Relaxed point defects in CaBiTaO5 (Pbca)

Each is one defect in a periodic cell, named by the atoms that it adds and removes. Nearby atoms may have rearranged, and its site needn't be the most stable one. Unless it was free, the lattice is the bulk crystal's, which may come from another functional.

Ca in place of one Bi atom (Bi15Ca17O80Ta16, charge -1), loosely relaxed in r2SCAN:
128
Lattice="-10.9639 0 0 -5.4819 0 10.4182 0 16.0822 0" pbc="T T T"
O -1.202 5.804 0.028
O -7.018 13.852 0.029
O -6.714 5.799 0.052
O -4.308 7.537 0.083
O -9.777 7.591 0.094
O -3.849 15.512 0.068
O -9.382 15.62 0.072
O -1.343 13.758 0.154
Ta -11.131 6.846 1.222
Ta -5.668 6.847 1.227
Ta -8.084 14.843 1.239
Ta -2.497 14.82 1.227
Ca -10.802 1.11 1.398
Ca -5.326 1.09 1.403
Ca -8.413 9.196 1.415
Ca -2.888 9.166 1.416
Bi -8.458 3.915 1.495
Bi -2.991 3.918 1.496
Ca -10.755 11.96 1.487
Bi -5.251 11.966 1.5
O -8.795 13.228 1.926
O -10.462 5.192 1.956
O -4.988 5.208 1.983
O -3.234 13.226 1.978
O -6.827 2.692 2.323
O -1.35 2.704 2.307
O -6.875 10.747 2.295
O -1.416 7.624 2.449
O -1.426 10.671 2.359
O -6.841 15.693 2.439
O -6.906 7.664 2.455
O -1.347 15.737 2.454
O -9.643 7.62 2.753
O -4.158 7.654 2.76
O -9.573 15.688 2.758
O -4.077 15.688 2.757
O -9.573 2.696 2.873
O -4.094 2.7 2.876
O -9.567 10.631 2.949
O -4.173 10.731 2.862
O -7.719 5.2 3.22
O -2.253 5.188 3.227
O -5.961 13.265 3.181
O -11.545 13.285 3.251
Bi -11.205 3.924 3.689
Bi -5.727 3.92 3.701
Bi -8.076 11.902 3.665
Bi -2.465 11.906 3.674
Ca -8.078 1.105 3.802
Ca -2.595 1.12 3.799
Ca -11.105 9.182 3.783
Ca -5.641 9.168 3.799
Ta -8.396 6.836 3.989
Ta -2.917 6.834 3.983
Ta -10.826 14.852 3.973
Ta -5.316 14.868 3.968
O -12.526 7.532 5.124
O -7.027 7.539 5.118
O -12.14 15.626 5.132
O -6.66 15.613 5.114
O -12.174 2.271 5.247
O -9.429 5.773 5.168
O -3.966 5.801 5.168
O -9.766 13.852 5.18
O -4.3 13.863 5.199
O -9.748 0.542 5.321
O -4.279 0.532 5.298
O -6.697 2.261 5.253
O -9.399 8.495 5.297
O -3.916 8.552 5.288
O -12.433 10.278 5.317
O -7.023 10.286 5.259
Ta -11.133 1.219 6.424
Ta -5.646 1.214 6.424
Ta -8.059 9.241 6.434
Ta -13.531 9.255 6.446
Ca -10.819 6.931 6.601
Ca -5.338 6.943 6.617
Ca -13.841 14.978 6.608
Ca -8.364 14.977 6.601
Bi -13.95 4.135 6.713
Bi -8.467 4.12 6.716
Bi -10.734 12.172 6.701
Bi -5.239 12.18 6.699
O -10.461 2.846 7.21
O -4.973 2.846 7.198
O -14.223 10.883 7.202
O -8.742 10.87 7.214
O -12.314 5.347 7.542
O -6.834 5.342 7.533
O -12.354 13.39 7.537
O -6.869 13.399 7.546
O -12.356 0.389 7.66
O -6.873 0.383 7.657
O -12.317 8.408 7.672
O -6.842 8.412 7.658
O -15.094 0.388 7.962
O -9.612 0.386 7.98
O -15.058 8.441 7.976
O -9.578 8.416 7.96
O -9.573 5.343 8.095
O -15.056 5.354 8.098
O -15.092 13.38 8.099
O -9.613 13.384 8.081
O -13.194 2.85 8.42
O -7.709 2.829 8.441
O -11.482 10.871 8.422
O -6.032 10.87 8.393
Bi -11.209 4.129 8.916
Bi -5.724 4.131 8.918
Bi -13.461 12.168 8.927
Bi -7.986 12.153 8.903
Ca -13.566 6.946 9.028
Ca -8.082 6.936 9.019
Ca -11.097 14.97 9.017
Ca -5.607 14.967 9.016
Ta -13.859 1.21 9.194
Ta -8.359 1.181 9.196
Ta -10.794 9.25 9.193
Ta -5.313 9.279 9.21
O -12.478 0.534 10.306
O -6.989 0.451 10.312
O -12.146 8.547 10.346
O -6.667 8.541 10.338
O -9.714 10.284 10.334
O -9.394 2.202 10.4
O -14.908 2.262 10.368
O -15.27 10.372 10.351

Ta in place of one O atom (Bi16Ca16O79Ta17, charge +1), loosely relaxed in r2SCAN:
128
Lattice="-10.9639 0 0 -5.4819 0 10.4182 0 16.0822 0" pbc="T T T"
O -1.514 0.441 0.015
O -3.903 2.178 0.019
O -1.302 5.81 0.067
O -6.985 13.733 0.129
O -1.508 13.796 0.141
O -9.432 15.519 0.104
O -3.897 15.538 0.115
O -6.933 5.84 0.166
Ta -5.748 6.827 1.173
Ta -11.18 6.885 1.168
Ta -8.033 14.847 1.232
Ca -8.4 9.222 1.35
Ta -2.559 14.858 1.283
Bi -8.374 3.905 1.45
Ca -2.916 9.173 1.376
Ca -10.816 1.13 1.468
Ca -5.353 1.068 1.466
Bi -2.92 3.917 1.48
Bi -10.751 12.017 1.517
Bi -5.262 11.957 1.504
O -10.43 5.242 1.876
O -4.977 5.205 1.916
O -8.76 13.26 2.043
O -3.303 13.277 2.053
O -6.899 10.76 2.327
O -1.417 10.777 2.312
O -6.831 2.664 2.406
O -1.331 2.697 2.41
O -6.914 7.729 2.446
O -1.425 7.688 2.421
O -6.838 15.663 2.52
O -1.363 15.725 2.561
O -9.65 7.715 2.665
O -4.161 7.671 2.71
O -9.588 15.704 2.796
O -4.082 15.745 2.809
O -9.532 2.749 2.904
O -4.055 2.712 2.851
O -4.141 10.732 2.875
O -9.635 10.764 2.868
O -7.666 5.277 3.081
O -2.237 5.247 3.159
O -5.996 13.227 3.253
O -11.52 13.314 3.253
Bi -5.663 3.988 3.635
Bi -11.101 4.076 3.611
Ca -11.146 9.217 3.736
Bi -8.013 11.952 3.718
Bi -2.53 11.952 3.731
Ca -8.091 1.112 3.826
Ca -2.622 1.171 3.815
Ta -8.368 6.91 3.85
Ca -5.636 9.174 3.785
Ta -2.938 6.86 3.928
Ta -5.311 14.853 3.98
Ta -10.824 14.951 4.013
O -9.511 5.812 4.926
O -12.57 7.653 5.048
O -4.006 5.773 5.07
O -7.081 7.579 5.109
O -4.198 13.879 5.133
O -9.394 8.605 5.2
O -9.859 13.845 5.211
O -6.59 15.578 5.21
O -12.098 15.908 5.208
O -3.971 8.526 5.273
O -12.502 10.31 5.262
O -6.969 10.314 5.265
O -9.694 0.388 5.364
O -4.266 0.633 5.357
O -6.85 2.195 5.391
O -11.453 2.678 5.853
Bi -7.912 4.277 6.057
Ca -10.789 7.164 6.41
Ta -13.566 9.226 6.399
Ta -8.04 9.255 6.403
Ta -5.694 1.168 6.481
Ta -10.984 1.006 6.635
Bi -14.13 4.016 6.552
Ca -5.345 6.924 6.572
Ca -8.345 14.892 6.621
Ca -13.855 14.967 6.633
O -12.192 5.195 6.734
Bi -10.74 12.142 6.693
Bi -5.257 12.147 6.699
O -5.082 2.84 7.215
Ta -10.68 4.173 7.179
O -14.247 10.874 7.166
O -8.713 10.908 7.159
O -12.357 13.375 7.533
O -12.337 8.374 7.621
O -6.831 8.416 7.64
O -6.872 13.368 7.573
O -6.931 0.329 7.748
O -6.799 5.363 7.66
O -9.604 5.552 7.743
O -12.365 0.282 7.762
O -15.059 8.436 7.923
O -9.567 8.493 7.898
O -4.21 0.332 7.992
O -9.632 0.422 7.995
O -14.929 5.334 7.951
O -15.097 13.374 8.072
O -9.621 13.363 8.092
O -13.392 2.736 8.304
O -11.512 10.841 8.399
O -6.017 10.863 8.366
O -7.508 2.807 8.706
Bi -13.488 12.117 8.877
Bi -8.004 12.114 8.901
Bi -5.697 4.158 8.984
Ca -13.59 6.943 9.001
Ca -8.136 6.909 8.959
Ca -11.102 14.865 9.114
Ca -5.641 14.881 9.059
Ta -13.935 1.094 9.231
Ta -8.246 1.186 9.237
Ta -10.82 9.226 9.175
Ta -5.34 9.234 9.159
Bi -11.421 3.107 9.536
O -6.713 8.538 10.304
O -12.216 8.56 10.298
O -15.298 10.321 10.334
O -9.785 10.278 10.347
O -12.574 0.326 10.4
O -14.92 2.162 10.399
O -9.892 7.519 10.408
O -15.325 7.58 10.405

Ta in place of one O atom (Bi16Ca16O79Ta17, charge +3), loosely relaxed in r2SCAN:
128
Lattice="-10.9639 0 0 -5.4819 0 10.4182 0 16.0822 0" pbc="T T T"
O -9.837 7.683 0.013
O -6.632 8.438 0
O -3.838 15.605 0.02
O -6.67 5.668 0.144
O -4.288 7.554 0.064
O -6.902 13.827 0.08
O -1.463 13.858 0.056
O -1.46 5.86 0.159
Bi -7.729 3.724 0.72
Ta -11.258 7.004 1.13
Ta -7.973 14.848 1.229
Ta -2.548 14.839 1.233
Ca -10.713 0.944 1.298
Ca -5.176 0.998 1.33
Ta -5.574 6.829 1.252
O -10.371 5.298 1.443
Ca -8.394 9.132 1.405
Ca -2.925 9.172 1.437
Bi -10.725 11.942 1.493
Bi -5.258 11.916 1.507
Bi -2.765 4.009 1.589
O -4.748 5.166 1.825
O -8.672 13.198 1.941
O -3.239 13.21 1.946
O -11.668 2.918 2.268
O -6.869 10.66 2.338
O -1.386 10.717 2.324
O -1.321 15.718 2.441
O -8.953 2.346 2.47
O -6.972 7.426 2.481
O -1.49 7.667 2.502
O -6.751 15.697 2.459
Ta -10.027 3.851 2.572
O -9.74 7.61 2.702
O -9.523 15.587 2.733
O -4.034 15.642 2.73
O -4.218 7.56 2.776
O -3.976 2.659 2.872
O -9.617 10.71 2.861
O -4.144 10.693 2.899
O -8.297 4.958 3.148
O -5.991 13.216 3.228
O -11.485 13.253 3.212
Bi -5.751 3.798 3.44
O -2.145 5.185 3.354
Bi -7.981 11.919 3.683
Bi -2.519 11.922 3.705
Ca -2.589 1.031 3.843
Ca -5.662 9.097 3.805
Ca -11.128 9.177 3.82
Ca -8.009 0.866 3.918
Ta -8.493 6.795 3.938
Ta -10.781 14.844 3.977
Ta -5.263 14.816 3.986
Ta -2.899 6.863 4.062
O -6.487 2.196 5.035
Bi -11.491 4.287 4.954
O -7.082 7.343 5.1
O -4.186 13.768 5.115
O -9.604 5.824 5.16
O -12.488 7.569 5.157
O -9.364 8.502 5.238
O -9.748 13.822 5.161
O -6.617 15.491 5.155
O -12.092 15.638 5.181
O -4.261 0.421 5.281
O -9.763 0.474 5.262
O -12.265 2.213 5.283
O -3.786 5.757 5.348
O -3.897 8.479 5.251
O -6.99 10.222 5.251
O -12.507 10.292 5.286
Ta -11.117 1.145 6.409
Ta -5.587 1.201 6.419
Ta -8.067 9.264 6.442
Ta -13.554 9.254 6.461
Bi -8.223 4.219 6.627
Ca -5.345 6.931 6.607
Ca -13.849 14.933 6.6
Ca -8.362 14.93 6.634
Ca -10.812 7.046 6.669
Bi -10.737 12.171 6.742
Bi -5.254 12.168 6.714
O -10.457 2.99 6.879
Bi -13.992 4.181 6.933
O -14.233 10.884 7.213
O -8.714 10.909 7.174
O -5.067 2.86 7.251
O -6.917 0.454 7.589
O -6.728 5.381 7.63
O -6.82 8.445 7.648
O -12.343 13.418 7.562
O -6.867 13.404 7.561
O -12.408 0.457 7.684
O -12.281 5.413 7.707
O -12.33 8.474 7.723
O -15.114 0.392 7.897
O -9.703 0.516 7.914
O -9.447 5.445 7.892
O -15.045 8.438 7.922
O -9.579 8.507 7.972
O -15.096 13.403 8.058
O -9.599 13.408 8.086
O -15.057 5.337 8.329
O -7.787 2.907 8.364
O -5.999 10.89 8.435
O -11.491 10.898 8.486
O -12.981 2.878 8.847
Bi -10.915 4.146 8.788
Bi -13.482 12.187 8.924
Bi -7.972 12.176 8.922
Ca -8.079 6.985 8.981
Ca -11.083 14.962 9.005
Ca -5.63 14.975 8.96
Bi -5.743 4.087 9.053
Ca -13.545 6.95 9.104
Ta -13.846 1.094 9.191
Ta -8.369 1.245 9.165
Ta -10.819 9.258 9.226
Ta -5.277 9.263 9.177
O -15.009 2.197 10.18
O -6.976 0.575 10.264
O -15.189 10.33 10.323
O -12.479 0.473 10.398
O -9.382 2.28 10.357
O -6.672 8.55 10.362
O -9.767 10.283 10.398
O -14.78 15.567 10.414

Ta in place of one O atom (Bi16Ca16O79Ta17, charge +5), loosely relaxed in r2SCAN:
128
Lattice="-10.9639 0 0 -5.4819 0 10.4182 0 16.0822 0" pbc="T T T"
O -9.423 15.594 0.044
O -6.69 5.778 0.105
O -1.222 5.782 0.11
O -9.848 7.606 0.095
O -3.965 15.548 0.082
O -4.412 10.274 0.313
Ta -8.064 14.913 1.207
Ta -2.583 14.915 1.213
Ca -10.799 1.122 1.331
Ta -5.631 6.715 1.311
Ta -11.119 6.791 1.258
Ca -5.319 1.084 1.373
Bi -8.392 3.798 1.418
Bi -2.929 3.833 1.454
Ca -8.456 9.25 1.489
Ca -2.768 9.27 1.496
Bi -10.765 12.001 1.637
Bi -5.24 12.074 1.59
O -4.88 5.17 2.032
O -8.736 13.268 2.018
O -10.295 5.271 2.052
O -3.13 13.265 2.097
O -6.791 2.622 2.311
O -1.304 2.667 2.296
O -6.873 10.803 2.325
O -1.36 7.682 2.445
O -6.777 15.654 2.446
O -6.865 7.598 2.451
O -1.383 10.763 2.528
O -12.222 15.665 2.454
O -4.11 7.679 2.609
O -9.509 15.747 2.682
O -4.013 15.685 2.713
O -4.044 2.64 2.838
O -9.541 2.668 2.819
O -9.591 7.729 2.858
O -9.623 10.759 2.962
O -4.138 10.876 3.002
O -7.578 5.111 3.102
O -2.157 5.199 3.148
O -6.007 13.274 3.313
O -11.422 13.273 3.377
Bi -5.658 3.79 3.733
Bi -11.146 3.863 3.675
Ca -5.579 9.223 3.669
Bi -7.976 12.065 3.689
Ca -8.042 1.122 3.789
Ca -2.568 1.124 3.798
Ta -8.358 6.666 3.804
Ca -11.153 9.146 3.783
Bi -2.546 12.087 3.806
Ta -2.949 6.759 3.883
Ta -10.803 15.024 3.903
Ta -5.275 14.933 3.983
O -9.415 5.765 5.044
O -4.071 5.77 4.999
O -12.667 7.504 5.13
O -7.233 7.629 5.072
O -4.2 13.847 5.106
O -9.638 13.974 5.098
O -12.129 15.611 5.145
O -6.618 15.634 5.149
O -9.815 0.54 5.219
O -4.292 0.51 5.247
O -4.025 8.56 5.237
O -12.203 2.276 5.284
O -6.708 2.255 5.299
O -6.8 10.324 5.303
O -12.142 10.092 5.658
O -9.641 8.544 5.824
Ta -7.747 9.124 6.302
Ta -11.143 1.219 6.43
Ta -5.644 1.181 6.438
Bi -10.773 12.693 6.42
Ca -10.965 6.581 6.487
Ta -13.707 9.103 6.491
Ca -5.31 6.79 6.596
Ca -13.88 15.031 6.578
Ca -8.304 15.059 6.599
Bi -13.939 4.035 6.733
Bi -8.427 4.064 6.728
Bi -5.218 12.158 6.66
Ta -10.664 9.784 6.979
O -14.195 10.842 7.056
O -10.445 2.85 7.194
O -4.956 2.818 7.208
O -8.863 10.547 7.169
O -6.875 13.363 7.485
O -12.387 13.506 7.539
O -12.372 5.282 7.615
O -6.835 5.319 7.561
O -12.169 8.368 7.598
O -12.378 0.407 7.673
O -6.869 0.396 7.707
O -6.799 8.29 7.658
O -15.128 0.362 7.929
O -9.631 0.4 7.937
O -14.972 8.41 7.947
O -9.593 5.362 8.042
O -9.586 13.471 7.977
O -15.071 5.328 8.059
O -15.101 13.346 8.114
O -6.039 10.788 8.31
O -13.181 2.814 8.422
O -7.703 2.825 8.437
O -11.296 10.789 8.509
Bi -11.179 4.064 8.92
Bi -5.685 4.069 8.908
Bi -13.464 12.217 8.907
Bi -7.987 12.246 8.884
Ca -8.031 6.803 9.036
Ca -5.633 14.938 9.023
Ca -11.135 15.006 9.04
Ca -13.592 6.847 9.078
Ta -13.879 1.156 9.158
Ta -8.389 1.179 9.172
Ta -5.307 9.272 9.237
Ta -10.86 9.146 9.644
O -14.934 2.242 10.293
O -9.435 2.222 10.34
O -9.931 7.544 10.301
O -12.461 8.611 10.347
O -6.745 8.64 10.271
O -12.553 0.446 10.353
O -7.091 0.412 10.38
O -15.287 10.368 10.378
O -12.589 13.792 10.409
O -7.156 13.77 10.374

Ta in place of one O atom (Bi16Ca16O79Ta17, charge +7), loosely relaxed in r2SCAN:
128
Lattice="-10.9639 0 0 -5.4819 0 10.4182 0 16.0822 0" pbc="T T T"
O -1.629 0.476 0.016
O -10.157 7.676 0.005
O -4.704 7.365 0.098
O -3.974 15.611 0.07
O -9.441 15.676 0.074
O -6.875 5.729 0.242
O -1.431 5.958 0.203
O -4.77 10.062 0.575
Ta -8.093 14.929 1.203
Ta -2.588 14.977 1.217
Ca -8.541 9.342 1.283
Ca -10.795 1.131 1.381
Ca -5.341 1.111 1.379
Bi -8.432 3.777 1.45
Ta -11.204 6.746 1.368
Bi -2.906 3.789 1.47
Ta -5.813 6.516 1.538
Bi -5.254 12.135 1.508
Ca -2.862 9.298 1.61
Bi -10.873 12.054 1.598
O -8.831 13.292 1.927
O -10.393 5.182 1.994
O -4.798 5.004 2.062
O -3.072 13.308 2.078
O -6.95 10.935 2.154
O -6.926 7.922 2.262
O -6.822 2.641 2.368
O -1.289 2.633 2.406
O -6.795 15.66 2.443
O -12.224 15.663 2.487
O -1.387 7.713 2.569
O -1.404 10.775 2.594
O -4.192 7.584 2.737
O -9.516 15.723 2.731
O -4.032 15.7 2.701
O -9.566 7.723 2.771
O -9.636 10.774 2.777
O -4.03 2.587 2.852
O -9.532 2.672 2.919
O -4.146 10.996 2.945
O -7.197 5.542 3.02
O -2.127 5.185 3.186
O -6.023 13.289 3.264
O -11.392 13.269 3.392
Ca -5.626 9.369 3.464
Bi -8.021 12.093 3.582
Ca -11.035 9.235 3.717
Ca -8.05 1.105 3.834
Ca -2.58 1.108 3.848
Bi -11.153 3.808 3.76
Bi -5.607 3.75 3.759
Ta -8.174 6.967 3.843
Bi -2.578 12.161 3.805
Ta -2.977 6.693 3.917
Ta -10.838 15.036 3.944
Ta -5.312 14.952 3.952
O -4.154 5.736 4.979
O -9.137 5.917 5.027
O -6.911 7.882 5.032
O -4.129 8.981 5.136
O -6.663 10.602 5.114
O -4.19 13.877 5.06
O -9.841 0.539 5.232
O -6.646 15.609 5.154
O -12.177 15.661 5.16
O -4.336 0.516 5.272
O -12.204 2.303 5.318
O -9.799 13.993 5.275
O -6.767 2.234 5.402
O -12.906 7.441 5.41
O -9.205 8.869 5.507
O -11.898 9.724 5.851
Ca -10.923 6.375 6.394
Ta -13.856 9.105 6.409
Ta -7.32 9.401 6.352
Ta -11.169 1.187 6.455
Ta -5.678 1.15 6.489
Bi -5.14 12.205 6.541
Bi -10.72 12.599 6.536
Ca -5.415 6.639 6.602
Ca -13.882 15.03 6.593
Ca -8.296 15.02 6.627
Bi -8.437 3.948 6.686
Bi -13.97 4.003 6.795
Ta -10.337 9.642 6.901
O -14.033 10.902 6.945
O -8.665 10.613 7.205
O -10.49 2.806 7.253
O -4.983 2.776 7.306
O -6.816 13.306 7.482
O -12.33 13.478 7.506
O -6.915 5.214 7.58
O -12.414 0.397 7.71
O -12.426 5.321 7.668
O -6.758 8.099 7.704
O -6.072 10.439 7.716
O -6.88 0.324 7.755
O -14.849 8.295 7.82
O -9.658 0.352 7.924
O -15.126 0.352 7.967
O -9.638 5.253 7.973
O -10.329 8.076 7.965
O -15.174 5.245 8.105
O -15.06 13.313 8.149
O -9.558 13.387 8.111
O -7.732 2.752 8.397
O -13.186 2.816 8.451
O -11.092 10.518 8.46
Bi -11.187 4.042 8.944
Bi -5.792 3.991 8.941
Bi -13.46 12.174 8.903
Bi -7.919 12.245 8.916
Ca -8.232 6.766 8.966
Ca -5.603 14.929 9.048
Ca -11.148 14.999 9.064
Ta -8.445 1.139 9.196
Ta -13.874 1.15 9.188
Ca -13.797 6.669 9.179
Ta -5.492 9.168 9.178
Ta -10.991 8.958 9.727
O -12.769 8.698 9.887
O -15.467 10.473 10.059
O -7.038 9.089 10.161
O -9.489 2.256 10.304
O -7.19 13.844 10.338
O -12.545 0.436 10.358
O -14.854 2.293 10.397
O -12.656 13.798 10.37

Ta in place of one O atom (Bi16Ca16O79Ta17, charge -1), loosely relaxed in r2SCAN:
128
Lattice="-10.9639 0 0 -5.4819 0 10.4182 0 16.0822 0" pbc="T T T"
O -7.077 0.396 0.011
O -1.653 0.491 0.026
O -9.911 7.627 0.014
O -1.321 5.844 0.085
O -4.46 7.768 0.053
O -7.05 13.762 0.121
O -1.574 13.813 0.131
O -9.45 15.545 0.113
O -3.992 15.543 0.157
Bi -8.401 4.15 0.403
Ta -11.225 6.882 1.243
Ta -5.602 6.813 1.304
Ca -8.408 9.355 1.332
Ta -8.062 14.877 1.26
Ta -2.601 14.898 1.286
Ca -10.846 1.092 1.369
Ca -2.97 9.242 1.374
Ca -5.445 1.164 1.507
Bi -2.822 3.879 1.508
O -4.679 5.227 1.523
Bi -5.284 12.052 1.534
Bi -10.772 12.02 1.56
O -8.797 13.318 2.084
O -3.269 13.287 2.103
O -10.661 5.409 2.215
O -1.415 10.769 2.338
O -6.918 10.871 2.341
O -1.484 7.753 2.447
O -6.864 8.023 2.422
O -12.098 2.674 2.501
O -7.202 5.737 2.513
O -6.813 15.588 2.55
O -1.344 15.712 2.507
O -4.208 7.689 2.714
O -9.578 7.809 2.659
O -7.14 2.318 2.768
O -4.069 2.672 2.776
O -4.087 15.742 2.809
O -9.606 15.809 2.798
O -9.647 10.798 2.944
O -4.142 10.777 2.856
Ta -7.836 3.989 3.121
O -2.383 5.233 3.15
O -5.957 13.212 3.314
O -11.509 13.262 3.3
Ta -8.146 7.094 3.708
Bi -2.521 11.97 3.748
Bi -10.861 3.911 3.796
Ca -11.113 9.135 3.796
Ca -5.599 9.297 3.84
Bi -8.015 12.02 3.783
Ca -2.577 1.156 3.875
Ta -2.959 6.836 3.923
Ta -10.841 14.928 4.016
Ta -5.268 14.865 4.05
Ca -8.037 0.784 4.098
Bi -5.14 3.713 4.397
O -8.694 5.379 4.475
O -4.169 5.815 4.984
O -12.548 7.461 5.101
O -6.942 7.674 5.068
O -9.71 13.927 5.149
O -9.363 8.222 5.219
O -3.906 8.534 5.245
O -7.16 10.285 5.232
O -4.187 13.783 5.156
O -12.207 15.554 5.164
O -4.345 0.44 5.338
O -12.435 10.246 5.274
O -6.645 15.451 5.25
O -9.892 0.55 5.373
O -12.342 2.209 5.512
O -6.781 2.19 5.533
Ta -8.122 9.142 6.423
Ta -13.531 9.218 6.413
Ta -5.62 1.138 6.609
Ta -11.198 1.21 6.593
Ca -10.874 6.843 6.595
Ca -5.367 6.916 6.584
Ca -13.848 14.891 6.638
Bi -13.826 4.022 6.712
Bi -5.272 12.127 6.712
Bi -10.741 12.163 6.654
Ca -8.381 14.891 6.738
Bi -8.434 4.001 6.853
O -14.223 10.871 7.144
O -8.792 10.819 7.179
O -4.909 2.717 7.416
O -10.453 2.762 7.375
O -6.823 5.298 7.531
O -12.363 13.344 7.549
O -12.302 5.302 7.604
O -12.327 8.339 7.599
O -6.891 8.369 7.636
O -6.883 13.332 7.576
O -12.389 0.229 7.787
O -6.884 0.302 7.781
O -15.088 5.375 7.924
O -9.618 8.416 7.859
O -15.102 8.466 7.912
O -15.118 0.232 7.998
O -9.644 0.276 8.031
O -9.561 5.415 7.995
O -15.114 13.298 8.116
O -9.63 13.313 8.101
O -13.164 2.655 8.338
O -6.053 10.812 8.334
O -11.499 10.868 8.253
O -7.746 2.788 8.528
Bi -8.024 12.049 8.903
Bi -13.459 12.06 8.883
Bi -5.623 4.201 8.965
Ca -13.671 6.965 8.958
Ca -8.181 6.951 9.035
Bi -11.202 4.217 9.103
Ca -11.116 14.865 9.092
Ca -5.654 14.853 9.075
Ta -13.85 1.073 9.181
Ta -5.367 9.225 9.205
Ta -10.833 9.295 9.167
Ta -8.491 1.171 9.27
O -12.369 8.956 10.146
O -14.912 2.174 10.326
O -12.094 6.132 10.294
O -6.803 8.604 10.29
O -15.368 10.373 10.348
O -9.769 10.421 10.264
O -9.608 2.192 10.353

Ta in place of one O atom (Bi16Ca16O79Ta17, charge -3), loosely relaxed in r2SCAN:
128
Lattice="-10.9639 0 0 -5.4819 0 10.4182 0 16.0822 0" pbc="T T T"
O -4.383 7.656 0.047
O -6.951 13.776 0.093
O -3.901 15.365 0.136
O -9.369 15.527 0.055
O -6.801 5.939 0.233
O -1.395 13.699 0.187
O -1.532 5.835 0.324
Ta -11.211 6.865 1.231
Ta -7.99 14.911 1.211
Ca -10.85 1.233 1.318
Bi -8.18 3.829 1.258
Ta -5.624 6.912 1.314
Ta -2.48 14.858 1.251
Ca -8.306 9.328 1.363
Ca -2.9 9.259 1.356
Ca -5.339 1.123 1.473
Bi -10.713 12.021 1.457
Bi -5.207 12.05 1.486
Bi -2.824 3.977 1.594
O -10.473 5.277 1.929
O -8.7 13.296 2.01
O -3.243 13.263 2.042
O -4.881 5.414 2.182
O -6.843 10.842 2.319
O -1.37 10.802 2.271
O -6.839 2.602 2.419
O -12.247 2.683 2.525
O -6.867 7.834 2.47
O -1.437 7.755 2.489
O -9.624 7.854 2.489
O -6.791 15.692 2.52
O -12.247 15.757 2.519
O -9.489 2.681 2.676
O -4.133 7.87 2.704
O -9.534 15.738 2.673
O -3.996 15.767 2.79
O -4.094 2.731 2.935
O -9.586 10.825 2.885
O -4.111 10.802 2.868
O -7.757 5.296 3.065
O -11.466 13.302 3.135
O -5.921 13.275 3.215
O -2.198 5.279 3.332
Bi -10.854 3.983 3.688
Ta -8.459 6.888 3.738
Ca -11.121 9.243 3.736
Bi -7.986 12.047 3.71
Bi -2.48 11.995 3.717
Ca -8.081 1.178 3.783
Bi -5.725 3.895 3.807
Ca -5.637 9.288 3.798
Ca -2.522 1.209 3.888
Ta -2.928 6.95 3.891
Ta -10.737 14.927 3.911
Ta -5.192 14.872 4.005
O -9.896 6.144 4.582
O -4.153 6.019 4.983
O -12.65 7.666 5.146
O -9.733 13.756 5.059
O -4.094 13.778 5.083
O -12.06 15.697 5.13
O -9.673 0.249 5.206
O -6.478 2.073 5.191
O -7.313 7.566 5.159
O -12.504 10.34 5.24
O -6.515 15.445 5.242
O -4.017 8.698 5.268
O -9.593 8.825 5.322
O -7.042 10.319 5.282
O -4.162 0.435 5.352
O -11.984 2.38 5.745
Bi -3.547 4.12 6.083
Ta -8.111 9.231 6.395
Ta -13.566 9.26 6.396
Ta -10.928 0.922 6.502
Ta -5.541 1.137 6.509
Ca -10.861 6.978 6.458
Bi -8.762 3.085 6.645
Ca -5.512 6.921 6.589
Ca -13.786 14.92 6.603
Ca -8.307 14.872 6.591
O -10.208 4.707 6.703
Bi -10.701 12.098 6.687
Bi -5.233 12.129 6.741
O -14.212 10.926 7.178
Ta -11.839 3.902 7.279
O -8.741 10.844 7.278
O -5.064 2.722 7.439
O -12.317 13.344 7.522
O -12.301 8.494 7.633
O -6.849 13.367 7.598
O -12.272 0.217 7.714
O -6.886 0.405 7.704
O -4.114 5.405 7.692
O -12.316 5.649 7.683
O -6.852 8.453 7.684
O -6.919 5.447 7.787
O -9.579 0.351 7.884
O -9.586 8.306 7.926
O -15.052 8.465 7.885
O -15.067 0.264 7.965
O -9.584 13.354 8.046
O -15.067 13.368 8.08
O -13.157 2.646 8.219
O -11.468 10.896 8.396
O -5.986 10.884 8.422
Bi -13.428 12.125 8.893
Bi -7.991 12.113 8.94
Bi -5.638 4.336 8.965
Ca -13.602 6.921 8.956
Ta -13.787 1.123 9.138
Ca -8.109 6.907 9.064
Ca -11.03 14.908 9.081
Ca -5.609 14.893 9.059
Ta -8.194 1.277 9.23
Ta -10.805 9.217 9.151
Ta -5.361 9.174 9.151
O -7.138 2.763 9.655
Bi -10.837 3.997 9.944
O -9.599 1.967 10.225
O -15.498 7.384 10.232
O -14.771 2.188 10.316
O -6.753 8.566 10.325
O -12.226 8.678 10.259
O -15.28 10.208 10.336
O -9.741 10.332 10.275
O -7.03 0.229 10.383
O -12.484 0.387 10.373
